Relaxed structures from a DFT study of an O vacancy near the interface of amorphous HfO2 on amorphous InGaZn4O7

They can include metastable forms and reference structures, such as a clean host or a free molecule. Learned potentials proposed many of the starting structures, and made any amorphous part.

A reaction's end (Ga11HHf40In11O156Zn44, charge +1), relaxed in HSE06:
263
Lattice="11 0 0 0 11 0 0 0 26.5684" pbc="T T T"
O 4.358 8.565 0.056
O 10.896 7.084 0.547
O 2.906 6.415 0.622
In 1.45 2.508 0.844
O 6.703 8.925 0.928
O 9.664 9.46 0.906
Zn 7.291 7.068 1.127
O 1.864 9.981 1.125
Zn 0.061 10.798 1.065
O 6.118 5.514 1.296
O 1.216 4.455 1.446
Zn 2.835 8.346 1.397
Zn 5.85 1.752 1.459
O 5.127 10.936 1.48
In 7.922 10.452 1.603
O 10.823 1.561 2.008
Zn 4.375 5.98 1.978
Zn 3.271 0.036 2.097
O 7.772 1.403 2.229
Zn 10.119 7.871 2.211
O 2.581 1.822 2.447
Zn 5.469 9.114 2.542
O 5.325 3.213 2.555
O 8.84 4.092 2.643
Ga 9.247 2.333 2.749
Zn 6.859 4.328 2.696
O 8.37 7.207 2.779
O 4.137 7.78 2.828
Zn 1.421 5.144 3.206
O 3.406 5.374 3.579
O 0.059 6.486 3.643
O 6.983 9.927 3.579
Zn 0.928 1.811 3.721
In 3.689 3.169 3.746
O 10.213 9.141 3.915
O 3.903 10.535 3.958
In 8.992 5.656 4.107
Zn 5.694 0.175 4.43
O 1.671 3.491 4.401
Zn 8.157 8.643 4.438
O 9.894 1.849 4.478
O 2.124 8.342 4.54
O 7.047 4.834 4.599
Ga 3.524 6.992 4.608
Zn 10.082 10.917 4.717
Ga 0.352 7.919 4.781
O 4.972 2.03 5.036
O 1.214 0.278 5.1
Ga 2.678 10.005 5.168
Zn 6.338 3.32 5.5
O 8.238 7.155 5.658
O 4.997 7.364 5.658
O 10.008 4.915 5.836
Zn 0.998 4.626 5.885
Zn 6.472 6.109 6.044
Zn 9.517 3.015 6.095
O 2.334 6.058 6.138
O 8.845 10.384 6.107
O 5.93 10.789 6.409
O 0.064 7.921 6.598
Ga 1.15 1.298 6.673
O 7.725 2.369 6.737
Zn 4.647 1.31 6.804
Zn 5.249 8.908 6.814
Ga 7.613 0.462 6.935
O 0.409 2.94 6.935
O 5.351 4.47 6.884
O 3.187 9.453 6.897
Zn 3.673 5.266 7.345
In 9.438 6.506 7.29
Zn 10.119 9.555 7.345
O 2.824 1.082 7.409
Zn 1.956 7.666 7.516
O 0.124 0.235 7.788
O 7.634 5.492 7.97
In 6.6 3.616 8.428
O 6.153 8.315 8.5
Ga 2.622 10.456 8.511
O 5.208 2.004 8.561
O 3.446 6.829 8.649
Zn 0.627 3.861 8.707
O 10.662 5.547 8.735
O 9.328 8.377 8.746
O 7.639 0.216 8.751
O 2.59 4.103 8.865
O 1.511 9.03 8.995
Zn 3.314 2.335 9.232
Ga 0.236 0.961 9.499
In 6.714 6.459 9.549
Zn 4.407 8.3 9.541
Zn 5.756 0.469 9.603
O 4.162 10.244 9.665
In 7.684 9.336 9.818
O 2.038 0.805 9.858
O 10.687 2.636 9.926
O 5.396 4.884 10.078
In 10.832 8.918 10.227
In 3.372 5.506 10.284
Zn 8.294 1.304 10.448
Ga 10.214 5.884 10.443
O 10.054 10.934 10.414
O 7.383 3.047 10.475
O 8.399 6.017 10.896
O 6.46 7.962 11.044
O 4.028 2.114 11.149
O 0.484 7.096 11.092
O 6.95 10.964 11.147
Zn 5.578 3.32 11.392
O 3.768 7.395 11.403
O 9.044 8.853 11.528
In 3.35 0.061 11.574
Zn 8.373 4.204 11.701
Zn 10.686 2.676 11.88
O 10.454 4.671 11.895
Zn 2.099 8.19 11.973
O 2.592 4.767 12.111
O 1.583 10.013 12.072
Zn 8.033 7.431 12.345
Zn 9.447 10.613 12.275
Zn 2.699 2.764 12.405
Ga 5.196 8.014 12.434
O 9.122 1.556 12.534
Zn 0.98 5.705 12.595
O 4.727 9.771 12.66
O 1.021 1.948 13.046
Zn 6.406 10.771 12.987
H 9.768 5.893 13.142
O 5.187 3.974 13.255
O 6.379 7.042 13.524
O 3.631 0.904 13.648
O 1.537 7.289 13.625
O 8.179 4.038 13.67
O 6.454 1.605 13.765
Zn 3.596 5.036 13.828
O 9.441 6.554 13.79
Zn 1.083 10.942 13.772
Ga 8.175 2.201 13.999
Zn 6.516 5.084 14.003
O 10.155 9.882 13.953
Zn 10.779 8.03 14.205
O 2.96 3.246 14.422
O 7.083 9.626 14.48
Zn 4.034 10.218 14.627
Hf 4.783 2.243 14.702
O 10.739 4.111 14.875
O 4.418 8.261 14.907
Hf 1.131 2.757 15.031
O 2.067 9.812 15.1
Hf 8.815 10.126 15.418
O 8.675 1.215 15.536
Hf 9.213 5.186 15.516
O 3.055 5.805 15.516
Hf 2.478 7.754 15.467
Hf 6.437 7.815 15.598
O 0.746 0.968 15.681
O 7.208 5.842 15.688
O 0.494 7.547 16.015
O 4.935 0.708 16.085
O 5.053 3.767 16.121
O 8.481 8.181 16.107
O 8.18 3.697 16.372
O 10.317 9.796 16.648
O 1.829 3.371 16.861
Hf 1.272 10.421 16.998
O 5.307 6.529 17.081
O 5.857 9.071 17.112
Hf 3.377 4.674 17.188
O 9.73 5.902 17.311
O 2.721 8.738 17.299
Hf 8.773 2.065 17.488
Hf 6.545 4.697 17.456
Hf 10.212 7.892 17.538
Hf 5.724 0.02 17.74
O 7.74 0.23 18.028
O 2.13 0.795 18.101
O 10.391 0.894 18.18
Hf 4.375 7.899 18.23
O 10.171 3.413 18.274
O 2.964 6.237 18.424
Hf 0.946 2.316 18.536
O 7.248 2.895 18.495
O 4.854 4.244 18.574
O 0.328 9.391 18.715
O 7.57 5.839 18.84
O 8.754 8.611 18.858
O 4.587 9.903 18.984
O 5.177 1.463 19.287
O 2.287 3.824 19.259
Hf 9.452 5.113 19.31
O 0.284 6.875 19.319
Hf 9.448 10.5 19.473
O 5.553 7.481 19.855
Hf 4.104 3.248 20.152
Hf 1.783 5.669 20.16
Hf 7.618 7.686 20.258
O 8.914 1.22 20.414
O 0.634 1.977 20.516
Hf 7.099 2.121 20.474
Hf 1.067 8.777 20.464
O 8.551 3.753 20.564
Hf 4.329 10.963 20.623
O 10.913 4.656 20.74
O 2.704 7.551 20.731
O 2.367 10.323 20.659
O 8.972 6.447 20.952
O 10.811 10.344 21.043
O 3.342 1.653 21.24
O 5.794 3.493 21.181
O 8.305 9.55 21.151
O 6.233 0.434 21.324
O 3.486 4.933 21.26
Hf 10.005 2.723 21.528
Hf 4.678 7.392 21.726
Hf 1.549 0.737 21.919
O 4.705 9.456 21.934
O 10.936 7.944 22.059
O 6.719 7.975 22.139
O 1.346 5.871 22.348
Hf 10.146 5.88 22.531
O 7.731 2.465 22.598
O 5.735 5.897 22.645
Hf 6.638 10.002 22.691
O 10.74 1.141 22.893
O 1.641 3.099 22.894
Hf 9.945 9.822 22.906
Hf 6.498 4.089 23.037
O 1.449 9.697 23.052
O 10.232 3.902 23.167
Hf 2.828 4.548 23.181
O 3.55 7.314 23.396
O 8.239 5.465 23.471
Hf 1.517 7.657 23.478
O 8.304 10.875 23.497
O 4.564 3.477 23.647
O 8.837 8.252 23.761
O 2.28 0.911 23.856
Hf 7.09 7.082 24.116
O 5.721 0.585 24.164
Hf 0.464 2.398 24.511
O 10.901 6.707 24.467
O 6.096 8.888 24.473
Hf 7.696 1.435 24.651
O 2.381 5.655 24.818
O 10.705 9.707 24.832
Hf 4.035 1.842 24.856
Zn 9.105 4.086 24.913
O 7.158 3.52 24.962
O 9.489 2.059 25.084
O 5.579 6.061 25.224
Hf 1.808 10.374 25.164
O 2.069 8.334 25.297
O 2.368 2.91 25.541
Hf 3.872 7.077 25.471
O 10.955 4.079 25.692
Hf 9.809 8.095 25.686
O 3.679 10.997 25.734
O 8.142 7.016 25.911
O 0.763 0.909 26.062
Hf 5.548 10.127 26.066
O 7.293 0.282 26.264
Zn 5.879 4.349 26.287
O 5.103 2.537 26.353
Hf 1.041 5.623 26.4
